Relaxed point defects in Ti5VC6 (C2/m)

Each is one defect in a periodic cell, named by the atoms that it adds and removes. Nearby atoms may have rearranged, and its site needn't be the most stable one. Unless it was free, the lattice is the bulk crystal's, which may come from another functional.

One interstitial C atom (C37Ti30V6), relaxed in r2SCAN with the lattice free:
73
Lattice="0.0424 -9.1796 -0.03 -7.887 -4.5531 0.0008 0.8799 4.553 -9.9057" pbc="T T T"
C -6.119 -7.607 -8.672
C -3.441 -6.139 -8.685
C -6.131 -4.607 -8.69
C -0.846 -4.639 -8.689
C -3.4 -3.212 -8.713
C -0.828 -1.545 -8.687
C -0.847 1.472 -8.654
C -5.947 -1.454 -8.569
C -3.648 -0.126 -8.575
C -4.594 -1.141 -7.908
V -2.576 -4.631 -7.499
Ti -5.23 -3.196 -7.452
Ti -2.5 -1.616 -7.45
Ti -5.235 -6.062 -7.444
Ti -0.014 -3.049 -7.444
V 0.012 -0.016 -7.427
Ti -2.619 1.514 -7.418
Ti 0.003 3.03 -7.42
V -5.44 -8.786 -7.291
C -4.42 -1.445 -6.405
C -6.998 -9.12 -6.193
C -4.371 -7.603 -6.199
C -7.017 -6.056 -6.208
C -1.71 -6.139 -6.244
C -4.33 -4.602 -6.211
C -7.002 -3.077 -6.225
C -1.731 -3.102 -6.216
C -1.718 -0.025 -6.218
Ti -3.46 -6.117 -4.966
Ti -6.121 -4.575 -4.952
Ti -0.854 -4.61 -4.959
Ti -3.467 -3.1 -4.967
Ti -6.145 -1.526 -4.954
Ti -3.491 0.007 -4.957
Ti -0.87 1.516 -4.954
Ti -6.132 -7.584 -4.903
Ti -0.861 -1.542 -4.95
C -5.24 -9.179 -3.734
C -2.57 -7.686 -3.736
C -5.216 -6.088 -3.708
C 0.061 -6.126 -3.736
C -2.628 -4.583 -3.724
C -5.232 -3.062 -3.731
C 0.027 -3.096 -3.702
C -2.617 -1.518 -3.724
C -0.011 -0.016 -3.709
V -6.97 -9.176 -2.505
Ti -4.333 -7.668 -2.522
Ti -6.999 -6.1 -2.487
Ti -1.705 -6.135 -2.514
V -4.355 -4.597 -2.496
Ti -7.001 -3.053 -2.484
Ti -1.734 -3.073 -2.491
Ti -4.369 -1.533 -2.501
V -1.749 -0.01 -2.478
C -6.095 -10.694 -1.291
C -3.426 -9.198 -1.298
C -6.115 -7.674 -1.294
C -0.831 -7.697 -1.294
C -3.475 -6.107 -1.299
C -6.09 -4.588 -1.264
C -0.834 -4.592 -1.262
C -3.512 -3.092 -1.248
C -0.858 -1.523 -1.249
Ti -5.194 -6.193 -0.135
Ti -7.855 -10.681 -0.044
Ti -5.206 -9.195 -0.049
Ti -7.857 -7.659 -0.034
Ti -2.577 -7.673 -0.05
Ti -7.877 -4.556 -0.014
Ti -2.582 -4.616 -0.04
Ti -5.259 -3.042 -0.019
Ti -2.606 -1.564 -0.01
